Relaxed surfaces of La3IrO7 (Cmcm)

Miller indices refer to the conventional cell with roughly a = 11.2 Å, b = 7.4 Å, c = 7.6 Å. A slab's termination, or an adsorbate's site, needn't be the most stable one. Unless it was free, the lattice is the bulk crystal's, which may come from another functional.

A (101) slab (16 Ir, 48 La and 112 O atoms), relaxed in r2SCAN with the first 68 atoms held:
176
Lattice="14.8969 0 0 -7.4481 13.5905 0 0 0 28.25" pbc="T T F"
O 1.341 1.19 12.025
O 8.789 1.19 12.025
O 2.381 7.987 12.026
O 9.829 7.987 12.026
La 1.376 5.66 12.365
La 8.824 5.66 12.365
La -5.1 12.456 12.365
La 2.349 12.456 12.365
Ir 0 2.535 12.549
La 3.724 2.535 12.549
Ir 7.449 2.535 12.549
La 11.173 2.535 12.549
Ir -3.724 9.33 12.549
La 0 9.33 12.549
Ir 3.725 9.33 12.549
La 7.449 9.33 12.549
La -2.348 6.204 12.732
La 5.1 6.204 12.732
La -1.375 12.999 12.732
La 6.073 12.999 12.732
O -1.341 3.879 13.073
O 6.108 3.879 13.073
O -2.38 10.672 13.072
O 5.068 10.672 13.072
O 3.954 0.257 13.305
O 11.403 0.257 13.305
O -0.23 7.052 13.306
O 7.219 7.052 13.306
O 1.344 3.52 13.599
O 8.792 3.52 13.599
O -5.065 10.317 13.6
O 2.384 10.317 13.6
O -0.661 1.469 14.125
O 6.787 1.469 14.125
O -3.063 8.265 14.125
O 4.386 8.265 14.125
O -6.107 13.007 14.649
O 1.341 13.007 14.649
O 2.381 6.213 14.651
O 9.829 6.213 14.651
O 3.955 2.682 14.944
O 11.403 2.682 14.944
O -0.23 9.477 14.945
O 7.219 9.477 14.945
O -2.383 5.855 15.177
O 5.065 5.855 15.177
O -1.343 12.652 15.178
O 6.105 12.652 15.178
La -1.376 3.53 15.518
La 6.073 3.53 15.518
La -2.348 10.325 15.518
La 5.1 10.325 15.518
Ir 0 0.404 15.701
La 3.724 0.404 15.701
Ir 7.449 0.404 15.701
La 11.173 0.404 15.701
Ir -3.724 7.199 15.701
La 0 7.199 15.701
Ir 3.725 7.199 15.701
La 7.449 7.199 15.701
La 2.349 4.074 15.885
La 9.798 4.074 15.885
La 1.376 10.869 15.885
La 8.825 10.869 15.885
O 1.344 1.746 16.224
O 8.792 1.746 16.224
O 2.384 8.544 16.225
O 9.832 8.544 16.225
O 6.912 5.875 8.006
O 4.238 12.693 8.011
O 8.828 3.8 8.454
O 2.342 10.599 8.459
O 1.57 4.08 8.589
O -5.269 10.856 8.589
O 7.238 0.207 8.699
O -3.546 6.983 8.733
O -0.989 3.195 8.81
O 3.87 6.922 8.845
O -2.685 10.008 8.846
O 14.769 0.1 8.908
O 6.1 3.402 8.972
O 5.078 10.219 8.95
La 12.693 1.036 9.248
La 5.189 1.003 9.342
Ir 7.43 4.738 9.347
Ir -0.056 4.764 9.272
La -1.485 7.821 9.325
La 5.941 7.807 9.256
Ir 3.741 11.54 9.347
Ir -3.661 11.552 9.302
La 3.934 4.671 9.378
La 10.956 4.794 9.402
La 7.258 11.453 9.384
La 0.196 11.593 9.405
La 8.778 1.635 9.62
La 1.327 1.727 9.637
La 2.348 8.428 9.647
La 9.882 8.515 9.618
O 0.819 6.41 9.832
O -4.544 13.198 9.818
O 8.833 6.032 9.935
O 2.323 12.837 9.938
O 10.963 2.39 10.018
O 7.667 9.133 10.047
O 0.178 9.278 10.041
O 3.527 2.431 10.083
O -1.607 5.513 10.175
O -2.117 12.319 10.217
O 6.12 5.704 10.502
O 5.039 12.504 10.504
O 8.09 3.618 10.971
O 3.082 10.413 10.969
O 0.75 3.584 11.12
O -4.468 10.386 11.107
O 6.034 1.522 11.482
O 13.478 1.581 11.501
O -2.297 8.332 11.477
O 5.12 8.352 11.493
O 3.49 4.837 11.671
O 10.937 4.815 11.744
O 7.682 11.613 11.665
O 0.24 11.614 11.757
O 7.685 4.919 16.507
O -3.963 11.71 16.493
O 0.235 4.896 16.579
O 3.491 11.711 16.585
O 5.144 8.153 16.749
O 6.022 1.402 16.773
O 13.501 1.382 16.757
O -2.309 8.212 16.768
O 2.975 6.15 17.131
O 0.745 12.938 17.142
O 10.531 6.116 17.279
O -6.806 12.911 17.281
O 12.501 4.03 17.748
O 6.133 10.82 17.746
O -1.606 11.006 18.033
O 5.331 4.221 18.076
O 3.547 0.456 18.208
O 10.954 0.601 18.203
O 0.197 7.303 18.167
O 7.659 7.343 18.232
O 9.788 3.702 18.315
O 8.85 10.487 18.312
O 2.905 3.324 18.419
O 0.819 10.126 18.432
La 8.739 1.218 18.632
La 1.376 1.306 18.603
La 2.397 8.007 18.613
La 9.843 8.099 18.63
La 7.666 4.94 18.848
La -3.92 11.731 18.845
La 5.21 1.913 18.925
Ir 11.192 4.996 18.903
La -0.21 5.063 18.872
La -1.465 8.731 18.908
Ir -0.062 11.772 18.949
Ir 7.432 11.784 18.903
La 3.915 11.871 18.866
La 12.68 1.927 18.994
Ir 3.78 4.97 18.978
La 5.928 8.698 19.002
O -2.376 6.331 19.278
O 3.852 9.633 19.342
O 6.095 13.106 19.3
O -0.146 2.812 19.404
O 4.714 6.538 19.441
O -1.037 13.318 19.403
O 7.271 2.751 19.517
O -3.514 9.527 19.551
O 2.155 5.654 19.661
O 1.546 12.468 19.661
O 9.793 5.933 19.796
O -6.065 12.726 19.791
O 11.709 3.859 20.244
O 6.935 10.631 20.239

A (110) slab (4 Ir, 12 La and 28 O atoms), relaxed in r2SCAN with the first 17 atoms held:
44
Lattice="6.7504 0 0 0 7.6096 0 0 0 28.0648" pbc="T T F"
La 4.503 1.902 11.912
Ir 0.587 0 12.136
Ir 0.587 3.805 12.136
La 3.42 5.707 12.361
O 5.424 4.123 12.479
O 5.424 7.291 12.479
O 0.222 1.902 12.688
O 1.017 4.123 14.032
O 1.017 7.291 14.032
O 4.189 1.902 14.244
O 3.935 5.707 14.627
La 1.902 1.902 14.656
La 5.282 0 15.243
La 5.282 3.805 15.243
La 1.912 5.707 15.83
O 6.63 1.902 15.858
O 6.376 5.707 16.242
O 1.59 1.811 8.079
O 4.986 7.349 8.123
O 1.377 5.683 8.406
La 6.109 1.663 8.464
La 2.758 7.535 8.947
La 2.373 3.723 9.261
La 6.09 5.803 9.523
O 4.098 2.09 9.603
O 3.807 5.543 10.058
O 0.132 3.464 10.22
O 0.131 0.333 10.258
O 0.948 5.703 11.573
O 2.488 0.32 11.778
O 2.482 3.449 11.834
O 3.003 0.331 16.3
O 2.793 3.491 16.375
O 3.625 5.807 17.666
O 5.187 3.527 17.787
Ir 3.16 0.15 18.178
La 0.236 2.025 18.153
O 5.062 0.35 18.34
Ir 3.212 3.868 18.288
O 1.295 7.357 18.352
O 1.219 4.197 18.526
La 6.037 5.619 18.537
O 2.742 1.97 18.766
O 3.874 4.384 19.892

A (111) slab (12 Ir, 36 La and 84 O atoms), relaxed in r2SCAN with the first 50 atoms held:
132
Lattice="10.1722 0 0 -3.5055 13.0381 0 0 0 30.0663" pbc="T T F"
O 6.573 1.926 12.632
O 9.054 3.774 12.622
O 4.821 8.445 12.632
O 7.301 10.293 12.622
La 3.239 5.535 12.924
La 1.486 12.054 12.924
O 1.188 1.376 13.161
O -0.565 7.895 13.161
O 3.877 1.272 13.525
O 2.124 7.791 13.525
La 8.846 1.623 13.552
La 7.093 8.142 13.552
O 5.018 3.938 13.832
O 3.266 10.457 13.832
O 7.434 5.867 13.872
O 5.682 12.386 13.872
Ir 5.542 2.097 14.301
La -0.42 5.357 14.301
Ir 3.789 8.616 14.301
La -2.173 11.876 14.301
O 1.897 4.847 14.73
O 0.144 11.366 14.73
O 6.066 0.257 14.77
O 4.313 6.776 14.77
La 2.238 2.571 15.05
O 7.207 2.923 15.077
La 0.486 9.09 15.05
O 5.454 9.442 15.077
O -0.276 2.819 15.441
O -2.029 9.338 15.441
La 6.092 5.179 15.679
La 4.339 11.698 15.679
O 2.03 0.421 15.981
O 4.511 2.269 15.97
O 0.277 6.94 15.981
O 2.758 8.788 15.97
O 8.341 4.831 16.641
O 6.588 11.35 16.641
Ir 8.388 2.863 16.707
La 2.426 6.122 16.707
Ir 6.636 9.382 16.707
La 0.673 12.641 16.707
O 8.436 0.894 16.774
O 6.683 7.413 16.774
O 2.094 3.456 17.445
O 4.575 5.305 17.434
O 0.341 9.975 17.445
O 2.822 11.824 17.434
La 0.512 0.546 17.736
La -1.24 7.065 17.736
O 0.789 0.028 8.021
O -0.965 6.545 8.021
La 7.942 4.192 8.219
La 6.19 10.711 8.221
O 3.646 6.145 8.655
O 1.892 12.662 8.656
O 6.64 6.135 8.759
O 4.889 12.655 8.759
La 1.404 6.509 8.907
La -0.35 13.027 8.911
O 9.139 2.268 9.088
O 1.61 4.336 9.123
O 7.386 8.786 9.088
O -0.143 10.853 9.123
O 6.214 3.222 9.208
O 4.466 9.744 9.221
Ir 9.943 0.47 9.558
La 3.941 3.958 9.583
Ir 8.19 6.988 9.558
La 2.188 10.476 9.586
La 6.718 0.984 9.98
La 4.966 7.503 9.982
O 8.674 5.075 10.165
O 6.924 11.595 10.165
O 1.517 1.385 10.262
O -0.236 7.902 10.262
O 4.179 1.482 10.508
O 2.427 7.999 10.508
La 0.345 3.491 10.818
La -1.407 10.008 10.818
O 8.984 0.655 11.229
O 4.792 5.347 11.181
O 7.231 7.175 11.229
O 3.039 11.868 11.182
O 1.065 5.956 11.808
O -0.686 12.475 11.805
Ir 2.709 1.371 11.867
O 2.625 3.324 11.855
La 6.923 4.594 11.949
Ir 0.956 7.89 11.867
O 0.872 9.842 11.853
La 5.171 11.113 11.947
O 6.883 2.941 18.012
O 5.131 9.46 18.012
O -0.618 2.804 18.341
La 4.391 3.121 18.34
O -2.371 9.323 18.341
La 2.639 9.64 18.34
O 0.513 5.465 18.605
O -1.24 11.984 18.605
O 4.635 0.848 18.852
O 2.883 7.367 18.852
La 7.023 0.609 18.997
La 5.271 7.129 18.997
Ir 1.083 3.6 19.06
Ir -0.67 10.119 19.06
O 7.434 6.368 19.472
O 5.681 12.887 19.472
O 1.584 1.71 19.6
O -0.168 8.229 19.6
O 2.739 4.446 19.805
O 0.986 10.966 19.804
La 8.019 4.194 20.097
La 6.266 10.713 20.097
O 5.265 4.222 20.423
O 3.512 10.741 20.423
O 0.198 3.691 20.718
La 1.313 6.403 20.694
O -1.554 10.21 20.718
La -0.441 12.922 20.694
O 7.78 2.002 20.781
O 6.028 8.521 20.78
La -0.253 1.325 21.269
La -2.005 7.844 21.269
Ir 3.727 3.777 21.411
Ir 1.974 10.298 21.411
O -0.859 6.002 21.494
O -2.613 12.521 21.494
O 3.646 2.156 22.056
O 1.89 8.676 22.055
O 2.742 5.085 22.201
O 0.99 11.607 22.201

A (101) slab (16 Ir, 48 La and 112 O atoms), relaxed in r2SCAN with the first 76 atoms held:
176
Lattice="14.8969 0 0 -7.4481 13.5905 0 0 0 27.7254" pbc="T T F"
O 2.381 6.213 11.498
O 9.829 6.213 11.498
O -6.107 13.007 11.497
O 1.341 13.007 11.497
O 3.955 2.682 11.792
O 11.403 2.682 11.792
O -0.23 9.477 11.792
O 7.219 9.477 11.792
O -2.383 5.855 12.025
O 5.065 5.855 12.025
O -1.343 12.652 12.026
O 6.105 12.652 12.026
La -1.376 3.53 12.365
La 6.073 3.53 12.365
La -2.348 10.325 12.365
La 5.1 10.325 12.365
Ir 0 0.404 12.549
La 3.724 0.404 12.549
Ir 7.449 0.404 12.549
La 11.173 0.404 12.549
Ir -3.724 7.199 12.549
La 0 7.199 12.549
Ir 3.725 7.199 12.549
La 7.449 7.199 12.549
La 2.349 4.074 12.732
La 9.798 4.074 12.732
La 1.376 10.869 12.732
La 8.825 10.869 12.732
O 1.344 1.746 13.072
O 8.792 1.746 13.072
O 2.384 8.544 13.073
O 9.832 8.544 13.073
O 0.23 4.921 13.305
O 7.679 4.921 13.305
O -3.954 11.717 13.306
O 3.495 11.717 13.306
O 6.108 1.392 13.6
O 13.556 1.392 13.6
O -2.38 8.185 13.599
O 5.068 8.185 13.599
O 3.063 6.134 14.125
O 10.512 6.134 14.125
O -6.787 12.93 14.125
O 0.662 12.93 14.125
O 5.065 4.082 14.649
O 12.514 4.082 14.649
O -1.343 10.878 14.651
O 6.105 10.878 14.651
O 3.494 0.552 14.945
O 10.943 0.552 14.945
O 0.231 7.346 14.944
O 7.679 7.346 14.944
O 2.381 3.727 15.178
O 9.829 3.727 15.178
O 1.341 10.52 15.177
O 8.79 10.52 15.177
La 1.376 1.4 15.518
La 8.824 1.4 15.518
La 2.349 8.195 15.518
La 9.797 8.195 15.518
La 0 5.069 15.701
Ir 3.725 5.069 15.701
La 7.449 5.069 15.701
Ir 11.173 5.069 15.701
La -3.724 11.864 15.701
Ir 0 11.864 15.701
La 3.725 11.864 15.701
Ir 7.449 11.864 15.701
La 5.1 1.943 15.885
La 12.549 1.943 15.885
La -1.375 8.738 15.885
La 6.073 8.738 15.885
O -2.38 6.411 16.224
O 5.068 6.411 16.224
O -1.34 13.208 16.225
O 6.108 13.208 16.225
O 0.42 3.781 8.022
O 7.869 3.781 8.022
O -4.146 10.575 8.023
O 3.302 10.575 8.023
O 6.024 1.645 8.514
O 13.473 1.645 8.514
O -2.299 8.439 8.513
O 5.149 8.439 8.513
O 3.51 4.77 8.791
O 10.958 4.77 8.791
O 0.215 11.566 8.791
O 7.663 11.566 8.791
O 1.33 1.315 8.976
O 8.779 1.315 8.976
O 2.398 8.106 8.976
O 9.847 8.106 8.976
La 1.473 5.649 9.232
La 8.922 5.649 9.232
La -5.197 12.444 9.231
La 2.251 12.444 9.231
Ir 0.011 2.605 9.364
La 3.895 2.579 9.418
Ir 7.459 2.606 9.364
La 11.344 2.579 9.418
Ir -3.734 9.4 9.365
La -0.173 9.374 9.418
Ir 3.714 9.4 9.365
La 7.276 9.374 9.418
La -2.405 6.254 9.641
La 5.044 6.254 9.641
La -1.32 13.049 9.643
La 6.129 13.049 9.643
O -1.445 3.875 9.966
O 6.003 3.875 9.966
O -2.277 10.669 9.965
O 5.171 10.669 9.965
O 3.948 0.211 10.09
O 11.396 0.211 10.09
O -0.224 7.007 10.09
O 7.224 7.007 10.09
O 1.248 3.616 10.535
O 8.696 3.616 10.535
O -4.969 10.412 10.537
O 2.48 10.412 10.537
O -0.65 1.456 10.996
O 6.798 1.456 10.996
O -3.072 8.253 10.997
O 4.376 8.253 10.997
O -0.243 2.759 16.579
O 7.206 2.759 16.58
O -3.481 9.554 16.577
O 3.967 9.555 16.578
O 2.301 6.052 16.788
O 9.75 6.052 16.788
O -6.019 12.844 16.787
O 1.43 12.843 16.787
O 4.383 4.089 17.117
O 11.831 4.09 17.117
O -0.661 10.893 17.122
O 6.788 10.892 17.122
O 2.219 1.839 17.994
O 9.674 1.836 17.994
O 1.497 8.632 17.991
O 8.947 8.633 17.991
O -0.208 5.142 18.233
O 7.241 5.142 18.233
O -3.517 11.932 18.233
O 3.932 11.935 18.234
O 4.845 1.378 18.401
O 12.305 1.386 18.402
O -1.137 8.185 18.401
O 6.315 8.182 18.401
La -2.353 5.935 18.589
La 5.096 5.934 18.589
La -1.376 12.733 18.594
La 6.075 12.732 18.594
La -0.014 2.803 18.899
La 7.441 2.805 18.9
La -3.706 9.597 18.898
La 3.742 9.597 18.899
La 1.551 6.44 18.97
La 8.998 6.442 18.969
La -5.274 13.235 18.968
La 2.172 13.232 18.969
Ir 3.596 2.721 19.075
Ir 11.048 2.721 19.076
Ir 0.125 9.518 19.074
Ir 7.574 9.518 19.073
O 2.274 4.006 19.535
O 9.721 4.002 19.535
O 1.452 10.795 19.537
O 8.899 10.797 19.536
O 0.158 0.564 19.56
O 7.605 0.566 19.559
O -3.882 7.359 19.559
O 3.567 7.36 19.559
O 5.064 3.667 19.777
O 12.511 3.672 19.781
O -1.337 10.469 19.782
O 6.11 10.467 19.781

A (312) slab (12 Ir, 36 La and 84 O atoms, net moment 0.7 μB), relaxed in r2SCAN with the first 55 atoms held:
132
Lattice="10.1722 0 0 0.9741 12.4733 0 0 0 30.5549" pbc="T T F"
O 7.745 3.775 12.254
O 3.622 9.974 12.675
La 4.965 2.044 12.85
O 7.548 8.395 12.885
O 5.731 12.174 12.879
O 9.934 2.358 13.011
O 10.161 5.539 13.035
La 2.306 4.903 13.234
O 2.162 7.684 13.161
La 7.88 11.14 13.234
O 2.451 2.122 13.306
O 4.624 4.267 13.433
O 4.851 7.448 13.457
O 7.238 1.41 13.583
La 9.82 7.762 13.618
O 10.028 10.105 13.589
O 1.965 12.305 13.793
O 7.04 6.031 14.214
La 8.819 4.207 14.436
Ir 0.943 1.673 14.492
Ir 6.516 7.91 14.492
La 4.213 11.613 14.547
O 5.992 9.789 14.769
O 0.895 3.515 15.19
O 4.821 1.937 15.4
O 3.004 5.715 15.394
La 3.213 8.059 15.365
O 8.181 8.372 15.526
O 8.408 11.553 15.55
O 9.607 1.225 15.677
La 5.153 4.681 15.749
La 10.726 10.917 15.749
O 0.698 8.136 15.822
O 2.871 10.282 15.948
O 2.124 0.989 15.972
La 7.093 1.303 16.133
O 7.301 3.646 16.104
O 5.485 7.425 16.098
O 9.41 5.846 16.309
O 5.287 12.046 16.729
Ir 3.789 1.451 17.007
Ir 9.362 7.688 17.007
La 7.066 10.222 16.951
La 1.486 5.154 17.062
O 3.266 3.33 17.284
O 9.315 9.529 17.705
La 0.486 1.6 17.88
O 3.068 7.951 17.916
O 1.251 11.729 17.909
O 5.454 1.914 18.041
O 5.682 5.094 18.065
O 7.855 7.24 18.192
O 8.143 1.677 18.337
La 7.999 4.458 18.264
La 3.4 10.695 18.264
La 9.517 2.643 7.904
O 9.51 0.293 8.028
O 4.388 5.918 8.023
O 1.857 8.878 7.967
O 4.371 2.72 8.059
La 2.078 11.235 8.302
O 7.057 2.529 8.442
O 8.957 4.752 8.42
La 6.698 5.428 8.381
O 6.465 7.741 8.442
O 9.435 8.065 8.508
La 4.212 8.153 8.601
O 4.254 10.518 8.57
O 1.378 2.796 8.768
O 5.551 0.331 8.93
La 3.046 4.525 9.18
O 1.421 6.522 9.32
Ir 5.47 2.181 9.385
Ir 0.796 8.29 9.433
La 8.791 12.261 9.525
O 10.493 10.257 9.733
O 5.366 4.026 10.153
La 7.681 8.504 10.237
O 9.24 2.376 10.414
O 2.666 12.046 10.426
O 7.545 6.14 10.477
La 5.121 11.508 10.471
O 3.948 1.693 10.611
La 9.764 5.268 10.568
O 2.489 8.813 10.573
O 7.445 10.78 10.822
O 5.162 8.633 10.888
O 6.647 1.526 11.007
La 1.442 1.861 10.969
O 1.729 4.183 11.15
O 9.981 7.862 11.092
O 3.706 6.386 11.317
O 8.77 0.054 11.76
La 1.38 10.723 11.913
Ir 8.269 1.932 12.007
La 5.963 5.601 12.027
Ir 3.664 8.171 11.978
O 10.338 3.88 18.481
O 10.511 7.012 18.529
La 5.315 7.302 18.546
O 2.704 0.887 18.658
O 5.57 9.69 18.739
O 7.651 11.803 18.797
O 2.596 5.516 19.228
Ir 6.613 1.189 19.525
La 4.407 3.731 19.49
Ir 2.051 7.457 19.507
La 9.923 11.023 19.591
O 1.652 9.441 19.836
O 6.677 3.071 20.224
O 0.524 2.025 20.475
La 8.889 7.525 20.517
O 3.767 7.811 20.543
O 5.034 0.746 20.643
La 0.974 4.513 20.635
O 8.768 5.112 20.598
La 6.366 10.761 20.681
O 8.43 9.703 20.823
O 3.907 11.068 20.771
O 7.801 0.448 20.928
O 5.436 5.567 20.882
La 2.627 0.923 21.015
O 2.847 3.217 21.155
O 1.024 7.026 21.152
O 1.127 12.228 21.357
Ir 9.287 1.412 21.537
Ir 5.506 7.322 21.637
La 2.845 9.438 21.801
La 7.207 4.47 22.007
O 7.242 6.817 22.344
O 5.266 9.067 22.293
O 8.801 2.612 22.761

A (201) slab (12 Ir, 36 La and 84 O atoms), relaxed in r2SCAN with the first 58 atoms held:
132
Lattice="10.1722 0 0 -4.7184 13.8627 0 0 0 29.5944" pbc="T T F"
O 2.162 1.711 12.345
O 7.548 2.474 12.346
La 1.374 4.94 12.271
O 4.889 8.642 12.345
O 0.102 9.405 12.346
La 4.101 11.871 12.271
O 4.851 1.383 12.535
O -2.594 8.315 12.535
O 3.622 4.021 12.722
O -0.405 6.72 12.726
O 6.349 10.953 12.722
O 2.322 13.651 12.726
La -0.352 1.618 12.798
La 2.374 8.549 12.798
O -0.144 3.812 13.622
O 2.583 10.743 13.622
Ir 6.516 1.439 13.667
La 7.88 4.905 13.667
O 5.731 5.997 13.711
Ir -0.929 8.37 13.667
La 0.434 11.836 13.667
O -1.714 12.929 13.711
La 3.213 1.26 14.535
La 5.939 8.191 14.535
O 5.992 3.089 14.607
O 1.965 5.788 14.611
O -1.453 10.02 14.607
O 4.692 12.719 14.611
O 8.181 1.494 14.798
O 0.736 8.426 14.798
O 5.485 0.404 14.987
O 0.698 1.167 14.988
O -1.961 7.335 14.987
O 3.425 8.098 14.988
La 4.213 4.869 15.062
La -3.232 11.8 15.062
Ir 9.362 0.319 15.93
O 2.871 3.12 15.884
La 0.554 3.785 15.93
Ir 1.917 7.25 15.93
O 5.598 10.051 15.884
La 3.281 10.716 15.93
O 8.408 4.449 15.975
O 0.963 11.381 15.975
La 7.066 2.701 16.797
La -0.379 9.632 16.797
O 3.068 0.234 16.872
O 0.409 6.403 16.871
O 5.795 7.166 16.872
O 3.136 13.334 16.871
O 3.098 6.075 17.061
O -4.347 13.006 17.061
O 9.315 1.782 17.248
O 1.869 8.713 17.248
O 5.287 4.481 17.252
La -2.105 6.309 17.325
O -2.158 11.412 17.252
La 0.622 13.241 17.325
O 1.78 4.772 7.981
O 4.506 11.703 7.981
O -0.988 4.148 8.361
O 1.739 11.079 8.361
O 0.926 2.145 8.47
La 3.82 3.756 8.468
O 3.652 9.076 8.47
La -3.626 10.687 8.468
O 4.288 5.791 8.978
O -3.157 12.723 8.978
La 9.605 0.072 9.064
La 2.159 7.003 9.064
O 7.594 1.306 9.222
Ir 0.61 3.802 9.204
O 0.149 8.238 9.222
Ir 3.337 10.733 9.204
O 3.748 1.209 10.126
La 7.632 3.44 10.062
O 0.413 5.56 10.148
O 6.475 8.14 10.126
La 0.187 10.372 10.062
O 3.14 12.491 10.148
O 2.429 3.717 10.313
O 5.156 10.648 10.313
O 5.205 3.462 10.397
O -2.24 10.393 10.397
La 6.059 0.252 10.575
La -1.386 7.183 10.575
O -0.285 3.012 10.746
O 2.442 9.944 10.746
La 5.1 6.179 11.237
La -2.346 13.11 11.237
O 7.392 5.432 11.268
O 2.757 6.749 11.33
O -0.053 12.364 11.268
O 5.484 13.68 11.33
Ir 3.682 2.586 11.435
Ir 6.409 9.518 11.435
Ir 4.788 6.171 18.17
Ir -2.657 13.102 18.17
O 5.556 1.589 18.279
O -1.89 8.52 18.279
La 3.46 2.794 18.363
O 1.24 3.818 18.366
La 6.187 9.726 18.363
O 3.967 10.749 18.366
O 7.79 3.625 18.863
O 0.342 10.554 18.865
La 1.487 6.05 18.991
La 4.213 12.981 18.991
O 1.521 0.94 19.189
O 6.496 6.239 19.243
O 4.248 7.872 19.189
O -0.95 13.17 19.243
La -0.404 2.604 19.484
O 3.804 5.188 19.486
O -1.053 5.942 19.521
La 2.322 9.537 19.485
O -3.641 12.118 19.485
O 1.673 12.872 19.52
O 8.53 0.889 20.364
Ir 7.596 4.884 20.414
O 1.085 7.821 20.364
Ir 0.149 11.815 20.414
La 6.162 1.276 20.537
La -1.282 8.209 20.536
O 3.839 2.042 20.632
O 6.566 8.973 20.632
La 2.725 0.257 21.138
La 5.452 7.188 21.138
O 7.295 3.527 21.52
O -0.151 10.459 21.521
O 7.531 6.454 21.674
O 0.085 13.386 21.674

A (111) slab (12 Ir, 36 La and 84 O atoms, net moment 1.9 μB), relaxed in r2SCAN with the first 64 atoms held:
132
Lattice="10.1722 0 0 -3.5055 13.0381 0 0 0 31.5298" pbc="T T F"
La 0.4 3.649 12.33
La -1.353 10.168 12.33
O 8.99 0.739 12.622
O 4.757 5.409 12.632
O 7.238 7.258 12.622
O 3.004 11.928 12.632
O 2.648 3.3 13.292
O 0.895 9.82 13.292
Ir 2.696 1.332 13.359
La 6.905 4.592 13.359
O 0.991 5.883 13.425
Ir 0.943 7.851 13.359
La 5.153 11.111 13.359
O -0.762 12.402 13.425
O 6.573 1.926 14.096
O 9.054 3.774 14.085
O 4.821 8.445 14.096
O 7.301 10.293 14.085
La 3.239 5.535 14.388
La 1.486 12.054 14.388
O 1.188 1.376 14.625
O -0.565 7.895 14.625
O 3.877 1.272 14.989
La 8.846 1.623 15.016
O 2.124 7.791 14.989
La 7.093 8.142 15.016
O 5.018 3.938 15.296
O 7.434 5.867 15.336
O 3.266 10.457 15.296
O 5.682 12.386 15.336
Ir 5.542 2.097 15.765
La -0.42 5.357 15.765
Ir 3.789 8.616 15.765
La -2.173 11.876 15.765
O 6.066 0.257 16.234
O 1.897 4.847 16.194
O 4.313 6.776 16.234
O 0.144 11.366 16.194
La 2.238 2.571 16.514
O 7.207 2.923 16.541
La 0.486 9.09 16.514
O 5.454 9.442 16.541
O -0.276 2.819 16.905
O -2.029 9.338 16.905
La 6.092 5.179 17.142
La 4.339 11.698 17.142
O 2.03 0.421 17.445
O 4.511 2.269 17.434
O 0.277 6.94 17.445
O 2.758 8.788 17.434
O 8.341 4.831 18.105
O 6.588 11.35 18.105
O 8.436 0.894 18.238
Ir 8.388 2.863 18.171
La 2.426 6.122 18.171
O 6.683 7.413 18.238
Ir 6.636 9.382 18.171
La 0.673 12.641 18.171
O 2.094 3.456 18.908
O 4.575 5.305 18.898
O 0.341 9.975 18.908
O 2.822 11.824 18.898
La 0.512 0.546 19.2
La -1.24 7.065 19.2
O 4.574 7.789 6.75
Ir 3.913 8.297 8.241
O -0.052 4.657 8.627
O 3.641 10.036 8.718
La 1.205 2.811 8.882
O 3.369 2.326 9.303
O -1.126 7.111 9.315
O 0.857 0.339 9.384
La 8.03 4.361 9.533
O 3.389 7.125 9.568
La 5.911 10.701 9.666
La 1.041 6.455 10.077
O 2.012 12.68 10.1
La 3.295 0.075 10.188
O 6.634 6.291 10.218
O 4.951 12.784 10.159
O 9.502 2.442 10.412
O 1.876 4.412 10.606
O 7.374 8.92 10.601
O -0.047 10.882 10.598
Ir 8.141 7.194 10.934
La 2.224 10.522 10.904
Ir 10.026 0.53 11.004
O 6.498 3.365 11.128
La 4.061 3.567 11.16
O 4.644 9.874 11.349
O -1.249 5.344 11.385
La 6.767 0.969 11.493
O 6.959 11.703 11.529
La 4.907 7.575 11.64
O 1.541 1.433 11.74
O -0.289 7.911 11.719
O 4.233 1.324 12.099
O 2.358 7.744 12.05
O 6.832 2.899 19.452
O 5.198 9.351 19.519
O -0.658 2.842 19.818
La 4.339 3.036 19.769
O -2.358 9.298 19.796
O 0.625 5.566 19.945
La 2.673 9.761 20.059
O -1.387 11.896 20.157
La 5.367 6.982 20.308
O 4.569 0.777 20.359
Ir 1.043 3.668 20.527
O 3.013 7.396 20.598
Ir -0.643 10.07 20.598
La 7.038 0.284 20.654
O 7.419 6.214 20.864
O 0.076 8.295 20.944
O 5.854 13.027 20.96
O 1.582 1.802 21.121
O 2.758 4.467 21.213
La 7.769 3.988 21.361
O 0.84 10.938 21.384
La 6.335 10.9 21.449
O 4.016 11.059 21.485
O 5.222 4.168 21.866
La 1.382 6.431 21.919
La -0.484 12.969 22.077
O -0.055 4.002 22.163
O -1.606 10.085 22.176
O 7.757 1.865 22.323
La -0.207 1.499 22.735
Ir 3.669 3.833 22.869
O -2.539 12.634 22.981
O 3.539 2.229 23.552
O 2.691 5.204 23.589
